Relaxed surfaces of RuGa3 (P42/mnm)

Miller indices refer to the conventional cell with roughly a = 6.5 Å, c = 6.7 Å. A slab's termination, or an adsorbate's site, needn't be the most stable one. Unless it was free, the lattice is the bulk crystal's, which may come from another functional.

A (111) slab (72 Ga and 24 Ru atoms), relaxed in r2SCAN:
96
Lattice="9.1366 0 0 0 16.2636 0 0 0 25.7578" pbc="T T F"
Ga 2.365 1.602 7.453
Ga 6.772 1.602 7.453
Ga 4.568 2.725 7.48
Ga 0 9.786 7.883
Ga 1.39 6.995 8.335
Ga 7.747 6.995 8.335
Ga 3.045 14.898 8.297
Ga 6.092 14.898 8.297
Ru 0 4.937 8.462
Ru 4.568 13.013 8.451
Ga 0 2.382 8.611
Ga 4.568 10.498 8.713
Ga 2.307 4.292 8.837
Ga 6.83 4.292 8.837
Ga 2.268 12.213 8.84
Ga 6.868 12.213 8.84
Ga 4.568 6.217 9.091
Ga 0 14.269 9.126
Ru 1.374 0.176 9.16
Ru 7.763 0.176 9.16
Ru 3.213 8.349 9.216
Ru 5.923 8.349 9.216
Ru 0 11.809 9.644
Ru 4.568 3.791 9.713
Ga 3.123 1.662 10.129
Ga 6.014 1.662 10.129
Ga 1.51 9.792 10.172
Ga 7.627 9.792 10.172
Ga 0 5.265 10.825
Ga 4.568 13.358 10.815
Ga 2.353 7.035 11.009
Ga 6.784 7.035 11.009
Ga 2.199 15.13 11.009
Ga 6.938 15.13 11.009
Ga 0 0.792 11.205
Ga 4.568 8.936 11.22
Ga 1.41 12.419 11.736
Ga 7.726 12.419 11.736
Ga 3.145 4.308 11.769
Ga 5.992 4.308 11.769
Ru 4.568 2.149 12.162
Ru 0 10.3 12.165
Ga 0 7.875 12.566
Ga 4.568 15.974 12.556
Ga 2.284 1.716 12.879
Ga 6.852 1.716 12.879
Ru 1.487 5.796 12.888
Ru 7.649 5.796 12.888
Ga 2.284 9.848 12.879
Ga 6.852 9.848 12.879
Ru 3.081 13.9 12.87
Ru 6.056 13.9 12.87
Ga 0 3.721 13.202
Ga 4.568 11.821 13.191
Ru 0 1.283 13.596
Ru 4.568 9.395 13.593
Ga 3.158 7.276 14.022
Ga 5.979 7.276 14.022
Ga 1.423 15.388 13.988
Ga 7.713 15.388 13.988
Ga 0 10.76 14.538
Ga 4.568 2.64 14.553
Ga 2.369 4.565 14.749
Ga 6.767 4.565 14.749
Ga 2.215 12.66 14.749
Ga 6.921 12.66 14.749
Ga 0 6.337 14.943
Ga 4.568 14.43 14.933
Ga 1.445 1.77 15.629
Ga 7.691 1.77 15.629
Ga 3.059 9.903 15.586
Ga 6.078 9.903 15.586
Ru 0 15.904 16.045
Ru 4.568 7.887 16.114
Ru 1.355 11.346 16.542
Ru 7.781 11.346 16.542
Ru 3.195 3.255 16.598
Ru 5.942 3.255 16.598
Ga 4.568 5.426 16.632
Ga 0 13.478 16.667
Ga 2.3 7.482 16.918
Ga 6.837 7.482 16.918
Ga 2.262 15.404 16.921
Ga 6.875 15.404 16.921
Ga 0 9.197 17.045
Ga 4.568 1.05 17.147
Ru 0 6.682 17.307
Ru 4.568 14.758 17.296
Ga 3.178 12.7 17.423
Ga 5.958 12.7 17.423
Ga 1.523 4.797 17.461
Ga 7.613 4.797 17.461
Ga 4.568 9.909 17.875
Ga 0 0.707 18.278
Ga 2.204 1.829 18.305
Ga 6.933 1.829 18.305

A (111) slab (36 Ga and 12 Ru atoms), relaxed in r2SCAN with the first 16 atoms held:
48
Lattice="9.1366 0 0 4.5683 8.1318 0 0 0 25.0362" pbc="T T F"
Ga 3.156 4.304 10.989
Ga 5.98 4.304 10.989
Ru 4.568 2.179 11.311
Ga 9.137 7.88 11.711
Ga 2.284 1.716 11.993
Ga 6.852 1.716 11.993
Ru 7.676 5.782 11.993
Ru 10.597 5.782 11.993
Ga 9.137 3.684 12.275
Ru 9.137 1.253 12.674
Ga 5.98 7.26 12.996
Ga 12.293 7.26 12.996
Ga 4.568 2.704 13.718
Ga 6.852 4.499 13.882
Ga 11.421 4.499 13.882
Ga 9.137 6.293 14.047
Ga 7.629 6.886 7.484
Ga 10.644 6.886 7.484
Ru 9.137 4.939 7.57
Ga 9.137 2.436 7.825
Ga 6.824 4.175 8.054
Ga 11.449 4.175 8.054
Ga 4.568 6.183 8.148
Ru 1.334 0.225 8.334
Ru 7.803 0.225 8.334
Ru 4.568 3.834 8.928
Ga 3.126 1.709 9.176
Ga 6.01 1.709 9.176
Ga 9.137 5.268 9.933
Ga 6.798 7.08 10.15
Ga 11.476 7.08 10.15
Ga 9.137 0.814 10.326
Ga 1.442 1.736 14.746
Ga 7.694 1.736 14.746
Ru 4.568 7.77 15.123
Ga 4.568 5.338 15.675
Ru 3.123 3.22 15.76
Ru 6.014 3.22 15.76
Ga 4.568 0.993 15.955
Ga 6.814 7.387 16.041
Ga 11.459 7.387 16.041
Ru 9.137 6.68 16.393
Ga 7.657 4.775 16.593
Ga 10.616 4.775 16.593
Ga 9.137 0.757 17.366
Ga 2.233 1.863 17.649
Ga 6.903 1.863 17.649
Ga 4.568 2.964 17.947

A (100) slab (48 Ga and 16 Ru atoms), relaxed in r2SCAN with the first 22 atoms held:
64
Lattice="6.4605 0 0 0 13.4546 0 0 0 26.3427" pbc="T T F"
Ga 4.229 1.786 11.439
Ga 4.229 4.941 11.439
Ga 4.229 8.514 11.439
Ga 4.229 11.668 11.439
Ru 2.198 3.364 11.473
Ru 2.198 10.091 11.473
Ru 5.428 0 12.638
Ru 5.428 6.727 12.638
Ga 0.998 1.577 12.672
Ga 0.998 5.15 12.672
Ga 0.998 8.305 12.672
Ga 0.998 11.877 12.672
Ga 3.23 0 13.671
Ga 3.23 3.364 13.671
Ga 3.23 6.727 13.671
Ga 3.23 10.091 13.671
Ru 1.033 0 14.703
Ga 5.462 1.577 14.669
Ga 5.462 5.15 14.669
Ru 1.033 6.727 14.703
Ga 5.462 8.305 14.669
Ga 5.462 11.877 14.669
Ga 2.225 1.011 6.645
Ga 2.412 5.485 6.739
Ga 3.439 3.201 6.994
Ga 2.898 8.477 7.625
Ga 5.567 1.597 8.241
Ga 5.661 5.12 8.226
Ga 5.73 8.399 8.195
Ga 5.599 11.724 8.192
Ru 1.05 6.771 8.271
Ru 0.858 13.437 8.281
Ga 2.338 11.623 9.056
Ru 4.234 9.963 9.284
Ga 2.256 1.737 9.399
Ru 4.312 3.39 9.363
Ga 2.278 4.935 9.449
Ga 2.04 8.332 9.888
Ga 6.402 6.642 10.449
Ga 0.012 3.32 10.483
Ga 6.432 10.211 10.463
Ga 0.027 13.412 10.477
Ga 2.285 1.762 15.913
Ru 4.274 3.364 15.857
Ga 2.284 4.965 15.914
Ga 2.286 8.488 15.916
Ru 4.274 10.09 15.857
Ga 2.285 11.694 15.915
Ga 6.456 3.365 16.844
Ga 6.457 10.091 16.844
Ga 6.406 6.726 16.854
Ga 6.405 13.453 16.853
Ru 2.171 3.364 17.901
Ru 2.172 10.091 17.901
Ga 4.176 1.768 18.029
Ga 4.176 4.959 18.03
Ga 4.176 8.494 18.031
Ga 4.177 11.686 18.029
Ru 5.586 0 19.022
Ru 5.586 6.727 19.022
Ga 0.889 1.654 19.056
Ga 0.89 5.072 19.058
Ga 0.89 8.382 19.057
Ga 0.889 11.799 19.057

A (212) slab (60 Ga and 20 Ru atoms), relaxed in r2SCAN with the first 24 atoms held:
80
Lattice="9.3271 0 0 -4.475 13.7356 0 0 0 25.3785" pbc="T T F"
Ru 4.325 7.424 10.848
Ga 0.823 10.793 10.768
Ga 7.875 3.974 10.904
Ga 5.041 3.162 11.593
Ga -1.86 10.029 11.593
Ga 2.206 2.349 12.282
Ru 1.281 12.634 12.339
Ga 4.783 9.266 12.419
Ga 5.487 5.876 12.541
Ru -0.338 2.443 12.644
Ga 0.377 0.123 12.689
Ga 6.87 1.188 12.701
Ga 2.803 6.991 12.689
Ru -3.383 11.539 12.734
Ga -1.263 12.793 12.678
Ga 0.12 8.105 12.837
Ru 4.325 1.347 13.04
Ga 0.823 4.716 12.96
Ga 3.4 11.633 13.096
Ga 7.467 3.952 13.785
Ga 0.566 10.82 13.785
Ru 1.281 6.557 14.531
Ga -2.269 10.007 14.474
Ga 4.783 3.188 14.61
Ga 0.138 1.748 7.549
Ga 0.274 12.286 7.833
Ga -0.18 7.939 7.938
Ga 3.059 11.143 8.016
Ga -2.379 13.483 8.015
Ga 6.677 0.64 8.051
Ru 5.58 11.302 8.162
Ru 4.284 0.929 8.281
Ga -0.004 4.113 8.304
Ga -1.773 5.884 8.335
Ru 0.938 10.059 8.444
Ga 5.163 6.725 8.497
Ga -1.548 10.255 8.709
Ru 4.335 13.403 8.691
Ga 5.287 3.09 8.77
Ga 4.883 9.187 9.126
Ga 2.554 2.398 9.209
Ga 2.229 8.462 9.934
Ru 5.805 4.972 10.156
Ga -0.087 1.55 10.282
Ga 3.235 5.158 10.335
Ga -3.808 11.915 10.429
Ru 1.099 3.87 10.529
Ga 0.496 6.23 10.469
Ru -0.366 8.505 10.501
Ga 2.732 12.99 10.453
Ga 4.587 0.443 10.612
Ga 6.862 7.329 10.69
Ga 2.795 0.973 14.845
Ga -1.256 6.703 14.757
Ga 5.059 7.719 14.77
Ga 1.013 13.567 14.759
Ga 0.092 2.083 14.943
Ru 5.962 5.465 14.886
Ru 4.517 10.141 14.916
Ga 2.375 8.859 15.048
Ga 3.392 5.512 15.209
Ru -0.167 9.005 15.322
Ga -3.621 12.397 15.267
Ga 0.425 4.812 16.132
Ga 3.042 11.639 16.194
Ru 1.258 0.674 16.619
Ga 7.034 3.709 16.693
Ga 0.319 10.926 16.664
Ga 5.755 9.438 16.858
Ru 4.498 4.12 16.992
Ga 1.026 7.345 17.009
Ru 1.281 13.119 17.094
Ru -0.067 2.696 17.222
Ga -1.562 7.896 17.243
Ga -1.174 13.306 17.216
Ga 7.868 0.62 17.354
Ga 5.176 1.791 17.422
Ga 2.445 2.863 17.407
Ga 6.015 6.095 17.386
Ga 2.889 5.781 17.87

A (212) slab (60 Ga and 20 Ru atoms), relaxed in r2SCAN with the first 24 atoms held:
80
Lattice="9.3271 0 0 -4.475 13.7356 0 0 0 25.3785" pbc="T T F"
Ru 4.325 7.424 10.848
Ga 0.823 10.793 10.768
Ga 7.875 3.974 10.904
Ga 5.041 3.162 11.593
Ga -1.86 10.029 11.593
Ga 2.206 2.349 12.282
Ru 1.281 12.634 12.339
Ga 4.783 9.266 12.419
Ga 5.487 5.876 12.541
Ru -0.338 2.443 12.644
Ga 0.377 0.123 12.689
Ga 6.87 1.188 12.701
Ga 2.803 6.991 12.689
Ru -3.383 11.539 12.734
Ga -1.263 12.793 12.678
Ga 0.12 8.105 12.837
Ru 4.325 1.347 13.04
Ga 0.823 4.716 12.96
Ga 3.4 11.633 13.096
Ga 7.467 3.952 13.785
Ga 0.566 10.82 13.785
Ru 1.281 6.557 14.531
Ga -2.269 10.007 14.474
Ga 4.783 3.188 14.61
Ga 0.144 1.742 7.559
Ga 0.249 12.277 7.858
Ga 6.658 0.612 8.044
Ga -0.297 7.919 7.995
Ga 3.049 11.226 8.105
Ru 5.592 11.254 8.148
Ga -2.404 13.437 8.08
Ru 4.274 0.928 8.281
Ga 0.035 4.109 8.297
Ga -1.798 5.805 8.32
Ru 0.935 10.035 8.435
Ga 5.146 6.725 8.499
Ga -1.55 10.25 8.696
Ru 4.315 13.432 8.694
Ga 5.256 3.092 8.762
Ga 4.801 9.188 9.106
Ga 2.538 2.389 9.205
Ga 2.211 8.457 9.987
Ru 5.8 4.97 10.148
Ga -0.066 1.551 10.286
Ga 3.23 5.161 10.344
Ga -3.811 11.901 10.411
Ru 1.102 3.879 10.534
Ga 0.463 6.223 10.464
Ru -0.357 8.513 10.507
Ga 2.742 13.002 10.467
Ga 4.58 0.439 10.612
Ga 6.863 7.333 10.674
Ga 2.797 0.973 14.849
Ga -1.257 6.703 14.762
Ga 5.076 7.726 14.792
Ga 1.015 13.568 14.759
Ga 0.093 2.081 14.944
Ru 5.961 5.464 14.883
Ru 4.517 10.141 14.913
Ga 2.378 8.857 15.041
Ga 3.395 5.515 15.207
Ru -0.167 9.005 15.318
Ga -3.618 12.399 15.26
Ga 0.426 4.812 16.131
Ga 3.043 11.637 16.194
Ru 1.259 0.67 16.62
Ga 7.035 3.715 16.696
Ga 0.319 10.925 16.664
Ga 5.75 9.498 16.883
Ru 4.5 4.117 16.988
Ga 1.02 7.348 17.006
Ru 1.284 13.116 17.092
Ru -0.068 2.7 17.22
Ga -1.582 7.929 17.237
Ga -1.171 13.305 17.218
Ga 7.872 0.618 17.349
Ga 5.18 1.789 17.417
Ga 2.443 2.862 17.405
Ga 6.012 6.1 17.385
Ga 2.878 5.774 17.863

A (112) slab (96 Ga and 32 Ru atoms), relaxed in r2SCAN:
128
Lattice="9.1366 0 0 0 22.6922 0 0 0 25.2545" pbc="T T F"
Ru 1.283 21.106 7.431
Ru 7.853 21.106 7.431
Ga 0 0.565 7.662
Ga 4.568 17.864 7.861
Ga 4.568 7.078 8.028
Ru 0 2.967 8.119
Ga 2.379 13.334 8.234
Ga 6.757 13.334 8.234
Ru 0 14.147 8.193
Ga 2.34 2.153 8.287
Ga 6.797 2.153 8.287
Ga 0 11.749 8.272
Ga 2.344 19.184 8.416
Ga 6.793 19.184 8.416
Ga 1.469 4.857 8.533
Ga 7.668 4.857 8.533
Ga 2.159 8.1 8.71
Ga 6.977 8.1 8.71
Ga 3.198 10.545 8.724
Ga 5.939 10.545 8.724
Ga 1.466 16.021 8.668
Ga 7.67 16.021 8.668
Ga 3.109 22.111 8.673
Ga 6.027 22.111 8.673
Ru 4.568 1.489 9.026
Ru 4.568 12.699 9.065
Ga 4.568 4.011 9.171
Ga 0 9.478 9.173
Ga 4.568 15.204 9.288
Ga 0 20.815 9.435
Ru 3.082 6.052 9.853
Ru 6.055 6.052 9.853
Ru 3.091 17.299 9.887
Ru 6.045 17.299 9.887
Ga 4.568 19.386 10.418
Ga 0 2.504 10.465
Ga 4.568 8.073 10.639
Ga 0 13.853 10.58
Ru 4.568 21.808 10.804
Ru 4.568 10.491 10.936
Ga 3.135 1.289 11.076
Ga 6.002 1.289 11.076
Ga 3.113 12.619 11.128
Ga 6.024 12.619 11.128
Ga 2.333 4.16 11.249
Ga 6.803 4.16 11.249
Ga 2.25 9.879 11.304
Ga 6.887 9.879 11.304
Ga 2.356 15.452 11.341
Ga 6.78 15.452 11.341
Ga 1.415 18.404 11.31
Ga 7.721 18.404 11.31
Ga 2.289 21.173 11.311
Ga 6.848 21.173 11.311
Ga 1.408 7.052 11.358
Ga 7.728 7.052 11.358
Ru 0 9.152 11.77
Ru 0 20.506 11.81
Ga 4.568 5.69 11.914
Ga 4.568 17.066 12
Ga 0 0.244 12.195
Ga 0 11.57 12.22
Ru 1.468 2.319 12.58
Ru 7.668 2.319 12.58
Ru 1.468 13.636 12.674
Ru 7.668 13.636 12.674
Ga 0 4.385 13.034
Ga 0 15.711 13.06
Ga 4.568 10.265 13.341
Ga 4.568 21.581 13.255
Ru 0 18.141 13.445
Ru 0 6.803 13.484
Ga 2.356 0.503 13.914
Ga 6.78 0.503 13.914
Ga 1.408 8.903 13.896
Ga 7.728 8.903 13.896
Ga 2.289 17.474 13.943
Ga 6.848 17.474 13.943
Ga 1.415 20.243 13.945
Ga 7.721 20.243 13.945
Ga 2.25 6.076 13.95
Ga 6.887 6.076 13.95
Ga 2.333 11.795 14.005
Ga 6.803 11.795 14.005
Ga 3.113 3.336 14.127
Ga 6.024 3.336 14.127
Ga 3.135 14.666 14.179
Ga 6.002 14.666 14.179
Ru 4.568 5.464 14.319
Ru 4.568 16.84 14.451
Ga 4.568 7.882 14.615
Ga 0 2.102 14.675
Ga 0 13.451 14.789
Ga 4.568 19.261 14.836
Ru 3.082 9.903 15.401
Ru 6.055 9.903 15.401
Ru 3.091 21.348 15.368
Ru 6.045 21.348 15.368
Ga 0 17.832 15.819
Ga 4.568 0.751 15.966
Ga 0 6.477 16.081
Ga 4.568 11.944 16.083
Ru 4.568 3.256 16.189
Ru 4.568 14.466 16.229
Ga 3.198 5.41 16.53
Ga 5.939 5.41 16.53
Ga 2.159 7.855 16.545
Ga 6.977 7.855 16.545
Ga 3.109 16.536 16.582
Ga 6.027 16.536 16.582
Ga 1.466 22.626 16.587
Ga 7.67 22.626 16.587
Ga 1.469 11.098 16.721
Ga 7.668 11.098 16.721
Ga 2.344 19.463 16.838
Ga 6.793 19.463 16.838
Ga 2.379 2.621 17.021
Ga 6.757 2.621 17.021
Ga 0 4.206 16.982
Ga 2.34 13.802 16.968
Ga 6.797 13.802 16.968
Ru 0 1.808 17.061
Ru 0 12.988 17.135
Ga 4.568 8.877 17.226
Ga 4.568 20.783 17.393
Ga 0 15.39 17.593
Ru 1.283 17.541 17.823
Ru 7.853 17.541 17.823
